Relaxed structures from a DFT study of interstitial O near the interface of amorphous Al2O3 on amorphous InGaZnO4

They can include metastable forms and reference structures, such as a clean host or a free molecule. Learned potentials proposed many of the starting structures, and made any amorphous part.

A periodic cell (Al52Ga20In20O159Zn20, charge -2), relaxed in HSE06:
271
Lattice="11 0 0 0 11 0 0 0 25.6374" pbc="T T T"
O 7.617 9.457 0.24
O 0.309 9.897 0.23
Ga 8.35 3.732 0.258
In 2.631 3.933 0.459
Zn 6.868 0.203 0.596
O 5.751 7.171 0.627
Zn 3.659 0.517 0.688
O 9.025 5.317 1.018
Ga 5.723 5.284 1.064
In 0 6.12 1.132
In 3.632 7.517 1.059
O 1.44 7.689 1.104
In 9.45 9.078 1.077
O 5.884 3.221 1.161
O 3.869 5.392 1.271
O 3.088 2.21 1.608
O 9.102 2.678 1.58
Zn 0.01 2.859 1.597
O 3.376 9.743 1.551
O 0.427 0.939 1.704
Zn 1.508 9.629 1.818
O 5.595 0.323 2.107
O 0.92 4.447 2.177
Ga 5.829 2.072 2.543
O 9.701 7.497 2.507
O 8.876 10.484 2.604
O 6.416 5.565 2.853
Zn 8.464 5.758 2.859
Ga 10.442 0.295 3.1
O 4.391 7.711 3.071
Ga 2.895 2.001 3.405
In 4.381 9.899 3.404
Zn 8.847 2.821 3.491
O 0.466 9.699 3.481
O 1.132 6.694 3.678
O 7.185 1.912 3.767
O 4.644 2.649 3.866
Ga 1.355 4.836 3.948
Ga 10.804 7.938 3.931
Zn 5.032 4.681 3.995
O 2.953 0.31 4.062
O 9.229 4.541 4.217
Zn 2.96 7.09 4.242
In 6.107 7.384 4.284
O 6.185 9.462 4.308
O 10.103 1.503 4.409
O 1.693 2.957 4.362
In 7.636 10.93 4.394
O 3.219 5.149 4.534
Zn 1.676 10.14 5.001
O 7.945 6.968 5.063
O 3.046 8.805 5.102
Ga 5.673 2.365 5.53
O 6.179 4.154 5.521
Zn 0.077 2.768 5.633
O 10.687 8.073 5.715
O 0.788 4.824 5.813
In 8.239 5.04 5.931
O 8.905 10.179 5.856
O 6.63 0.915 6.046
O 5.089 6.8 6.059
In 2.725 3.952 6.294
O 4.074 2.262 6.529
Zn 0.302 6.472 6.671
In 8.751 8.232 6.689
O 0.966 10.668 6.745
In 3.935 8.265 6.906
Zn 2.719 0.867 7.076
O 9.696 2.504 7.126
In 9.923 0.396 7.178
O 1.425 2.494 7.171
O 9.437 6.259 7.349
O 4.175 10.363 7.282
Zn 5.592 5.341 7.362
O 1.791 7.569 7.571
O 7.436 4.471 7.759
O 6.997 8.784 7.76
In 6.379 10.821 7.763
O 3.905 4.459 7.92
Ga 0.896 9.169 7.857
O 8.33 0.397 8.547
In 8.002 2.599 8.535
Ga 4.287 2.715 8.54
O 10.169 8.948 8.463
O 5.985 1.978 8.625
In 0.189 3.068 8.785
O 3.244 1.153 9.045
Zn 8.535 5.575 9.005
O 4.168 8.29 8.98
O 5.849 6.03 9.243
Ga 3.846 10.181 9.171
O 10.859 1.003 9.302
O 1.954 9.722 9.334
O 9.41 3.873 9.626
Zn 2.227 7.526 9.561
In 6.26 8.08 9.58
O 5.6 10.465 9.778
Zn 1.589 0.513 10.011
O 1.504 4.001 10.038
Ga 9.941 8.025 10.114
O 8.306 7.134 10.162
O 4.339 3.431 10.371
Ga 4.635 5.28 10.379
Zn 5.97 1.342 10.512
O 0.43 7.023 10.451
In 9.31 0.309 10.556
O 7.891 1.848 10.664
O 3.146 6.391 10.759
Ga 2.674 3.116 11.202
O 9.732 9.441 11.332
O 1.991 1.466 11.596
O 5.875 8.357 11.633
In 9.031 3.224 11.712
In 1.064 5.454 11.737
O 3.379 9.325 11.873
O 5.316 5.878 12.037
Zn 7.326 6.588 12.038
Ga 4.197 7.501 11.973
O 5.174 1.137 12.201
O 10.867 3.743 12.328
Zn 5.13 10.177 12.312
O 10.035 1.06 12.487
O 8.055 4.852 12.467
O 2.66 4.282 12.598
Ga 0.839 1.217 12.99
Ga 9.734 9.026 13.176
O 8.21 7.944 13.251
Ga 2.229 9.05 13.318
O 3.113 7.27 13.448
Ga 5.834 2.135 13.543
O 7.704 2.318 13.539
Zn 4.219 4.969 13.483
O 0.427 8.306 13.549
O 0.288 5.696 13.758
O 1.478 10.729 13.854
O 5.793 3.903 13.959
O 6.154 10.122 14.045
Al 10.967 4.004 14.142
Al 7.636 4.186 14.051
O 0.775 2.404 14.341
Ga 6.847 8.447 14.382
O 9.485 10.142 14.63
In 9.162 1.269 14.703
Al 0.422 7.043 14.834
O 9.316 3.667 14.863
O 5.465 7.421 14.962
O 7.424 5.63 15.091
O 3.042 9.192 15.081
O 5.071 1.542 15.162
Al 3.581 7.452 15.267
O 4.008 5.621 15.408
Al 5.953 0.085 15.504
Al 1.882 10.413 15.605
O 1.872 6.75 15.744
O 2.967 3.363 15.812
Al 5.754 5.817 15.891
O 10.02 7.434 15.872
O 7.53 0.667 15.981
O 0.598 4.221 16.017
O 7.819 8.341 16.039
Al 1.337 2.46 16.084
Al 2.367 5.025 16.076
Al 9.752 9.277 16.205
O 2.208 0.946 16.306
Al 8.437 6.563 16.259
Al 4.545 2.815 16.354
O 10.471 1.837 16.522
O 0.495 9.677 16.459
Al 9.774 3.53 16.725
O 5.723 4.119 16.758
O 5.568 9.893 16.76
O 8.997 5.117 17.204
O 3.97 7.61 17.246
O 8.1 2.798 17.337
Al 7.189 9.38 17.318
O 6.831 6.277 17.385
O 8.749 10.156 17.5
Al 7.282 4.337 17.616
Al 8.088 1.034 17.707
O 2.839 10.133 17.749
O 4.37 1.881 17.842
O 2.505 5.173 17.844
Al 4.293 9.227 17.797
Al 2.679 1.011 18.121
O 1.578 2.571 18.053
Al 1.104 9.555 18.165
Al 2.811 6.823 18.318
O 10.407 3.543 18.524
O 6.603 0.409 18.632
O 1.493 7.89 18.596
Al 10.949 1.818 18.71
Al 1.194 4.279 18.693
O 0.962 0.235 18.848
O 6.816 8.554 18.791
O 10.476 9.098 18.869
O 9.375 1.025 18.986
O 0.197 5.731 19.025
Al 7.251 6.803 19.081
Al 9.498 5.056 19.201
O 9.004 6.859 19.236
Al 10.804 7.431 19.343
Al 5.212 1.478 19.388
O 7.527 4.735 19.354
O 4.618 9.319 19.645
Al 9.502 10.36 19.594
O 3.456 0.882 19.844
O 3.572 6.691 19.923
Al 6.42 9.977 19.929
O 6.05 6.429 20.349
O 6.035 2.807 20.393
O 1.997 4.208 20.357
O 0.559 1.934 20.485
O 8.062 10.141 20.541
Al 0.971 0.198 20.735
Al 6.242 4.639 20.749
Al 4.903 7.761 20.742
O 2.08 9.754 20.843
O 5.657 0.385 20.885
Al 3.763 10.458 20.893
O 9.793 4.726 20.959
Al 3.032 5.468 21.05
O 0.132 7.458 21.088
O 10.421 10.466 21.128
Al 1.411 2.995 21.502
O 6.234 8.821 21.526
O 4.464 4.582 21.633
Al 6.66 1.702 21.753
Al 0.11 5.755 21.816
Al 1.7 8.158 21.784
O 3.648 8.225 21.992
O 1.896 6.261 22.136
O 8.31 2.344 22.222
Al 7.693 9.611 22.158
O 7.239 4.852 22.297
Al 8.909 4.169 22.382
O 2.78 2.435 22.523
O 1.071 0.452 22.558
O 0.519 3.975 22.628
O 3.919 10.902 22.704
Al 4.224 3.369 22.892
Al 10.657 10.241 22.872
O 7.104 0.114 23.024
O 9.128 9.047 23.022
O 5.687 2.409 23.086
O 9.867 5.901 23.134
Al 2.546 0.825 23.314
O 0.824 8.857 23.285
O 5.099 6.472 23.59
Al 4.2 7.926 23.619
Al 5.421 10.828 23.65
Al 6.632 5.754 23.697
Al 8.698 1.654 23.826
Al 9.35 7.433 23.773
O 10.032 0.514 24.176
O 9.355 3.506 24.173
O 7.643 7.15 24.188
O 5.42 9.139 24.242
Al 0.133 3.917 24.308
O 4.133 3.497 24.656
O 2.884 8.038 24.751
O 2.217 0.513 24.976
Al 5.769 2.651 24.989
Al 1.095 8.389 25.011
O 5.219 0.826 25.109
O 6.735 4.596 25.078
O 7.534 1.943 25.157
O 1.048 5.104 25.212
O 10.318 7.657 25.241
Al 6.608 8.206 25.178
O 0.623 2.553 25.31
Al 0.497 0.727 25.476

A periodic cell (Al52Ga20In20O159Zn20, charge -2), relaxed in HSE06:
271
Lattice="11 0 0 0 11 0 0 0 25.6374" pbc="T T T"
Ga 8.368 3.717 0.242
O 7.623 9.452 0.244
O 0.321 9.889 0.22
In 2.642 3.924 0.448
Zn 6.875 0.2 0.594
O 5.758 7.162 0.629
Zn 3.68 0.512 0.691
O 9.03 5.306 1.011
Ga 5.731 5.272 1.061
In 0.005 6.112 1.136
In 3.638 7.508 1.065
O 1.447 7.683 1.109
In 9.459 9.074 1.075
O 5.888 3.217 1.159
O 3.876 5.382 1.269
O 3.095 2.208 1.608
O 9.114 2.669 1.575
Zn 0.022 2.848 1.591
O 3.383 9.735 1.551
O 0.438 0.927 1.698
Zn 1.515 9.63 1.814
O 5.591 0.323 2.098
O 0.919 4.439 2.183
Ga 5.833 2.071 2.543
O 9.702 7.49 2.507
O 8.882 10.478 2.605
Zn 8.463 5.748 2.848
O 6.418 5.558 2.854
Ga 10.446 0.293 3.095
O 4.391 7.705 3.077
Ga 2.896 1.999 3.403
In 4.383 9.896 3.403
Zn 8.851 2.818 3.482
O 0.47 9.695 3.479
O 1.133 6.69 3.684
O 7.19 1.907 3.764
O 4.646 2.644 3.868
Ga 1.354 4.83 3.949
Ga 10.806 7.936 3.929
Zn 5.029 4.678 3.993
O 2.955 0.306 4.057
O 9.22 4.538 4.216
Zn 2.959 7.087 4.25
In 6.106 7.381 4.286
O 6.189 9.461 4.303
O 10.107 1.503 4.404
O 1.697 2.95 4.37
In 7.641 10.93 4.397
O 3.217 5.145 4.537
Zn 1.677 10.141 5
O 7.94 6.968 5.071
O 3.046 8.804 5.108
Ga 5.663 2.36 5.536
O 6.168 4.151 5.529
Zn 0.072 2.76 5.637
O 10.684 8.073 5.714
O 0.78 4.816 5.812
In 8.234 5.039 5.93
O 8.904 10.182 5.864
O 6.622 0.911 6.047
O 5.084 6.799 6.061
In 2.718 3.944 6.292
O 4.064 2.254 6.535
Zn 0.296 6.468 6.664
In 8.747 8.232 6.687
O 0.963 10.667 6.746
In 3.933 8.265 6.911
Zn 2.707 0.862 7.091
O 9.692 2.495 7.137
In 9.918 0.388 7.197
O 1.417 2.493 7.18
O 9.434 6.259 7.349
O 4.165 10.363 7.298
Zn 5.583 5.33 7.355
O 1.783 7.563 7.572
O 7.437 4.471 7.76
O 6.987 8.79 7.755
In 6.363 10.826 7.77
O 3.891 4.454 7.922
Ga 0.892 9.165 7.853
In 7.997 2.602 8.54
Ga 4.272 2.712 8.543
O 10.163 8.95 8.458
O 8.316 0.398 8.56
O 5.976 1.984 8.623
In 0.185 3.063 8.795
Zn 8.534 5.576 9.005
O 4.16 8.285 8.986
O 3.228 1.154 9.061
O 5.834 6.019 9.235
Ga 3.834 10.173 9.188
O 10.85 0.999 9.317
O 1.94 9.716 9.337
O 9.409 3.878 9.635
Zn 2.206 7.514 9.56
In 6.258 8.065 9.564
O 5.585 10.477 9.791
Zn 1.578 0.501 10.032
O 1.491 3.994 10.062
Ga 9.932 8.021 10.107
O 8.296 7.136 10.154
O 4.328 3.429 10.375
Ga 4.619 5.28 10.374
Zn 5.957 1.36 10.509
O 0.413 7.009 10.457
In 9.29 0.31 10.562
O 7.882 1.864 10.675
O 3.127 6.385 10.761
Ga 2.671 3.105 11.215
O 9.716 9.435 11.325
O 1.963 1.467 11.618
O 5.864 8.352 11.604
In 9.015 3.255 11.719
In 1.062 5.441 11.754
O 3.368 9.341 11.855
O 5.298 5.883 12.031
Ga 4.186 7.512 11.959
Zn 7.287 6.621 12.061
O 5.164 1.161 12.2
Zn 5.133 10.182 12.281
O 10.863 3.712 12.363
O 10.004 1.048 12.497
O 8.045 4.884 12.473
O 2.66 4.266 12.617
Ga 0.803 1.23 13.008
Ga 9.72 8.993 13.161
O 8.175 7.957 13.274
Ga 2.215 9.061 13.302
O 3.108 7.294 13.438
Ga 5.83 2.175 13.526
Zn 4.222 4.985 13.481
O 0.418 8.29 13.528
O 7.7 2.342 13.557
O 0.312 5.679 13.776
O 1.443 10.729 13.849
O 5.803 3.934 13.972
O 6.127 10.141 14.012
Al 7.64 4.25 14.076
Al 10.939 3.999 14.173
O 0.711 2.367 14.414
Ga 6.865 8.501 14.462
In 9.074 1.17 14.62
O 9.482 10.103 14.61
Al 0.402 7.048 14.832
O 9.289 3.779 14.869
O 5.455 7.477 14.982
O 5.075 1.59 15.146
O 7.396 5.702 15.107
O 3.015 9.211 15.069
Al 3.572 7.487 15.259
O 4 5.661 15.383
Al 5.857 0.08 15.473
Al 1.838 10.408 15.599
O 1.855 6.767 15.741
O 3.019 3.4 15.793
Al 5.733 5.89 15.914
O 9.992 7.436 15.859
O 7.469 0.497 16.015
O 0.608 4.171 16.042
Al 1.474 2.514 16.06
Al 2.381 5.064 16.061
O 7.827 8.474 16.12
Al 9.714 9.274 16.214
O 2.185 0.941 16.304
Al 8.407 6.618 16.299
Al 4.594 2.851 16.358
O 10.004 1.694 16.48
O 0.476 9.666 16.471
Al 9.661 3.513 16.703
O 5.472 9.911 16.719
O 5.68 4.202 16.784
O 8.97 5.136 17.219
O 3.964 7.602 17.242
O 7.974 2.842 17.321
Al 7.171 9.728 17.349
O 6.825 6.324 17.405
Al 8.392 1.11 17.549
Al 7.24 4.396 17.643
O 8.871 10.23 17.557
O 4.386 1.877 17.814
O 2.506 5.174 17.829
Al 4.29 9.217 17.806
O 2.826 10.123 17.759
O 1.549 2.558 18.023
Al 2.688 0.987 18.124
Al 1.099 9.551 18.178
Al 2.814 6.821 18.32
O 10.385 3.518 18.486
O 6.644 0.299 18.568
Al 1.168 4.297 18.647
O 1.494 7.878 18.594
O 6.836 8.639 18.729
O 0.971 0.246 18.874
Al 10.979 1.846 18.85
O 10.507 9.1 18.925
O 0.167 5.727 18.978
O 9.4 1.087 19.067
Al 7.255 6.923 19.064
Al 9.469 5.064 19.194
O 9.001 6.882 19.248
Al 5.277 1.446 19.331
Al 10.807 7.425 19.349
O 7.543 4.735 19.371
Al 9.505 10.38 19.578
O 4.622 9.305 19.656
O 3.499 0.871 19.817
O 3.579 6.691 19.92
Al 6.449 9.97 19.927
O 1.988 4.22 20.328
O 6.068 6.462 20.325
O 6.048 2.809 20.353
O 0.607 1.929 20.544
O 8.086 10.127 20.55
Al 6.263 4.658 20.724
Al 0.985 0.172 20.767
Al 4.907 7.766 20.75
O 2.1 9.743 20.846
O 5.706 0.396 20.86
Al 3.78 10.459 20.879
O 9.817 4.713 20.95
Al 3.041 5.465 21.037
O 0.158 7.43 21.087
O 10.424 10.478 21.144
Al 1.456 3.024 21.515
O 6.244 8.828 21.534
O 4.478 4.582 21.612
Al 6.671 1.728 21.715
Al 0.128 5.74 21.826
Al 1.718 8.14 21.79
O 3.657 8.21 22.003
O 1.919 6.244 22.143
O 8.319 2.344 22.206
Al 7.716 9.607 22.161
O 7.248 4.856 22.284
Al 8.915 4.161 22.372
O 2.808 2.43 22.52
O 1.101 0.416 22.583
O 0.549 3.983 22.637
O 3.953 10.905 22.686
Al 4.25 3.374 22.881
Al 10.666 10.223 22.88
O 7.143 0.114 23.04
O 9.143 9.032 23.03
O 5.71 2.413 23.07
O 9.875 5.89 23.133
Al 2.577 0.817 23.318
O 0.832 8.831 23.286
O 5.112 6.46 23.591
Al 4.213 7.915 23.626
Al 5.449 10.821 23.642
Al 6.646 5.746 23.695
Al 8.676 1.608 23.801
Al 9.361 7.42 23.778
O 10.037 0.502 24.171
O 9.363 3.496 24.161
O 7.654 7.14 24.194
O 5.432 9.133 24.242
Al 0.135 3.91 24.31
O 4.149 3.497 24.645
O 2.896 8.028 24.757
O 2.241 0.513 24.98
Al 5.785 2.651 24.981
Al 1.105 8.375 25.013
O 5.231 0.825 25.096
O 6.745 4.582 25.071
O 7.543 1.937 25.153
O 1.052 5.095 25.217
O 10.326 7.646 25.247
Al 6.619 8.198 25.18
O 0.635 2.545 25.305
Al 0.511 0.719 25.464

A periodic cell (Al52Ga20In20O159Zn20, charge +2), relaxed in HSE06:
271
Lattice="11 0 0 0 11 0 0 0 25.6374" pbc="T T T"
O 7.6 9.471 0.231
O 0.268 9.904 0.228
Ga 8.311 3.74 0.314
In 2.601 3.963 0.521
O 5.699 7.188 0.619
Zn 6.938 0.233 0.675
Zn 3.575 0.544 0.69
Ga 5.707 5.314 1.079
O 9.008 5.314 1.059
In 10.974 6.13 1.146
In 3.59 7.524 1.082
O 1.403 7.71 1.119
In 9.424 9.071 1.069
O 5.892 3.23 1.187
O 3.857 5.401 1.322
O 3.097 2.212 1.643
O 9.088 2.672 1.627
Zn 10.996 2.883 1.626
O 3.354 9.806 1.596
O 0.401 0.953 1.74
Zn 1.475 9.647 1.817
O 0.94 4.468 2.177
O 5.821 0.289 2.325
O 9.676 7.519 2.523
O 8.816 10.555 2.52
Ga 5.825 2.104 2.573
O 6.413 5.588 2.86
Zn 8.463 5.787 2.905
Ga 10.384 0.292 3.105
O 4.338 7.715 3.084
Ga 2.885 2.018 3.437
Zn 8.858 2.847 3.532
O 0.423 9.716 3.483
In 4.304 9.888 3.469
O 1.098 6.711 3.708
O 7.163 2.047 3.849
O 4.631 2.681 3.887
Zn 5.02 4.693 3.964
Ga 1.379 4.87 3.957
Ga 10.772 7.963 3.95
O 2.95 0.358 4.162
O 9.307 4.55 4.25
In 7.424 10.912 4.188
Zn 2.915 7.124 4.264
In 6.058 7.357 4.302
O 1.677 3.005 4.35
O 10.12 1.447 4.514
O 6.045 9.419 4.452
O 3.236 5.186 4.566
O 7.926 6.947 5.043
Zn 1.626 10.174 5.003
O 2.995 8.834 5.135
Ga 5.764 2.412 5.492
O 6.183 4.231 5.534
Zn 0.148 2.918 5.625
O 8.775 10.081 5.575
O 10.681 8.116 5.747
O 0.867 4.877 5.875
In 8.252 5.039 5.93
O 6.676 0.928 6.02
O 5.085 6.834 6.125
In 2.819 4.027 6.338
In 9.801 0.52 6.577
O 4.179 2.325 6.568
In 8.716 8.246 6.627
Zn 0.306 6.514 6.687
O 0.858 10.736 6.707
In 3.9 8.289 6.925
Zn 2.79 0.902 7.056
O 9.775 2.591 7.061
O 1.546 2.52 7.152
Zn 5.635 5.362 7.343
O 4.215 10.377 7.332
O 9.418 6.285 7.351
O 1.777 7.643 7.59
In 6.4 10.83 7.718
O 7.452 4.416 7.772
O 7.065 8.832 7.833
Ga 0.824 9.247 7.823
O 3.981 4.487 8.034
O 8.476 0.419 8.283
In 8.101 2.557 8.472
Ga 4.403 2.692 8.515
O 10.137 8.943 8.511
O 6.081 1.898 8.658
In 0.282 3.047 8.711
Zn 8.548 5.532 8.96
O 4.199 8.284 9.034
O 3.334 1.169 9.084
Ga 3.862 10.176 9.21
O 5.92 6.078 9.267
O 1.941 9.763 9.277
O 10.974 1.152 9.505
O 9.516 3.867 9.603
Zn 2.232 7.584 9.555
In 6.298 8.107 9.607
O 5.648 10.395 9.897
Zn 1.674 0.542 10.032
Ga 9.963 7.896 10.044
O 1.602 3.904 10.073
In 9.389 0.097 10.208
O 8.31 7.021 10.215
Ga 4.654 5.276 10.282
O 4.505 3.419 10.383
O 0.465 6.931 10.414
Zn 6.097 1.407 10.555
O 8.051 1.69 10.617
O 3.163 6.376 10.787
Ga 2.864 3.035 11.173
O 9.637 9.325 11.237
In 9.28 3.055 11.556
In 1.18 5.325 11.615
O 3.333 9.354 11.58
O 2.241 1.397 11.676
Zn 7.484 6.249 11.93
Ga 4.196 7.473 11.948
O 5.865 8.396 11.9
O 5.38 5.87 12.026
Zn 5.049 10.277 12.023
O 5.258 1.172 12.231
O 10.198 0.911 12.336
O 0.076 3.422 12.447
O 8.164 4.534 12.453
O 2.769 4.192 12.601
Ga 0.924 1.4 12.903
Ga 9.709 8.837 13.016
Ga 2.161 9.202 12.989
O 8.213 7.711 13.207
O 0.499 8.297 13.302
Zn 4.425 4.709 13.366
O 0.352 5.632 13.546
O 3.25 7.705 13.51
Ga 6.612 8.42 13.735
Ga 5.962 1.816 13.752
O 7.801 2.093 13.842
O 1.563 10.751 13.809
O 5.879 3.645 14.018
O 6.01 10.125 13.998
Al 7.69 3.997 14.063
Al 0.016 3.986 14.189
In 9.443 0.973 14.265
O 9.396 9.921 14.473
O 0.529 2.166 14.57
Al 0.597 7.01 14.558
O 9.367 3.822 14.958
O 7.372 5.558 15.001
O 4.11 5.754 15.185
O 5.677 7.651 15.235
Al 3.657 7.615 15.298
O 3.427 9.566 15.252
O 5.128 1.278 15.36
Al 4.982 10.495 15.369
O 10.177 7.286 15.538
O 1.985 6.854 15.59
Al 1.882 10.462 15.563
O 3.178 3.394 15.726
O 0.884 4.272 15.791
Al 5.763 5.753 15.814
Al 2.533 5.111 15.941
Al 8.646 6.449 15.931
Al 1.613 2.594 16.015
Al 9.718 9.065 16.047
O 2.206 0.983 16.315
O 9.709 1.457 16.339
O 8.122 8.13 16.278
O 0.49 9.632 16.323
Al 4.629 2.695 16.415
O 8.517 0.584 16.594
Al 9.346 3.449 16.733
O 5.63 4.144 16.736
O 5.51 9.757 16.87
Al 6.516 8.242 16.964
O 8.901 10.391 17.14
O 8.779 5.14 17.174
O 3.906 7.68 17.251
O 7.755 2.852 17.398
O 6.514 6.372 17.421
Al 7.073 4.495 17.686
O 2.523 5.229 17.733
O 2.711 10.178 17.807
Al 4.158 9.287 17.925
O 4.229 1.935 17.955
O 1.434 2.611 17.965
Al 0.965 9.574 18.09
Al 2.577 1.018 18.183
Al 7.821 1.329 18.218
O 10.183 3.436 18.348
Al 2.742 6.864 18.32
O 1.368 7.901 18.503
Al 1.221 4.348 18.598
O 6.407 0.511 18.701
O 6.74 8.498 18.733
O 10.273 9.089 18.7
O 0.814 0.26 18.832
O 0.085 5.681 18.821
Al 10.879 1.863 18.889
O 9.291 1.027 19.093
Al 9.417 5.04 19.206
Al 7.202 6.815 19.207
O 8.95 6.821 19.315
Al 10.715 7.408 19.273
O 7.434 4.781 19.381
Al 5.035 1.507 19.531
O 4.543 9.329 19.675
Al 9.492 10.332 19.687
Al 6.36 9.947 19.848
O 3.278 0.889 19.935
O 3.478 6.729 19.92
O 1.93 4.253 20.295
O 5.993 2.791 20.445
O 5.95 6.402 20.401
O 0.538 1.958 20.527
O 7.988 10.174 20.509
Al 0.998 0.193 20.771
Al 6.145 4.629 20.836
Al 4.851 7.765 20.782
O 2.048 9.731 20.837
O 5.523 0.354 20.915
O 9.793 4.659 20.916
O 0.138 7.42 20.986
Al 3.736 10.445 20.997
Al 2.981 5.492 21.061
O 10.441 10.425 21.127
Al 1.39 3.058 21.517
O 6.212 8.796 21.461
O 4.382 4.559 21.638
Al 6.596 1.658 21.846
Al 0.073 5.764 21.827
Al 1.659 8.158 21.787
O 3.614 8.259 22.014
O 8.263 2.344 22.245
O 1.855 6.275 22.154
Al 7.608 9.626 22.151
O 7.194 4.856 22.316
Al 8.874 4.201 22.39
O 2.726 2.471 22.544
O 1.041 0.451 22.563
O 0.492 4.024 22.639
O 3.861 10.925 22.788
Al 10.616 10.245 22.904
O 6.987 0.109 23.002
Al 4.169 3.394 22.961
O 9.069 9.075 22.992
O 5.624 2.416 23.14
O 9.771 5.941 23.052
O 0.762 8.837 23.271
Al 2.488 0.865 23.352
O 5.042 6.448 23.55
Al 4.16 7.914 23.646
Al 6.59 5.768 23.724
Al 5.358 10.833 23.748
Al 9.291 7.459 23.763
Al 8.727 1.74 23.866
O 10.006 0.535 24.179
O 9.34 3.546 24.177
O 7.593 7.17 24.191
O 5.383 9.127 24.243
Al 0.123 3.924 24.334
O 4.089 3.495 24.716
O 2.842 8.048 24.768
O 2.155 0.534 24.999
Al 5.742 2.656 25.039
Al 1.052 8.386 25.014
O 6.705 4.617 25.105
O 5.217 0.82 25.224
O 7.529 1.968 25.174
O 1.025 5.125 25.219
O 10.281 7.651 25.223
Al 6.579 8.229 25.199
O 0.575 2.56 25.335
Al 0.443 0.738 25.513
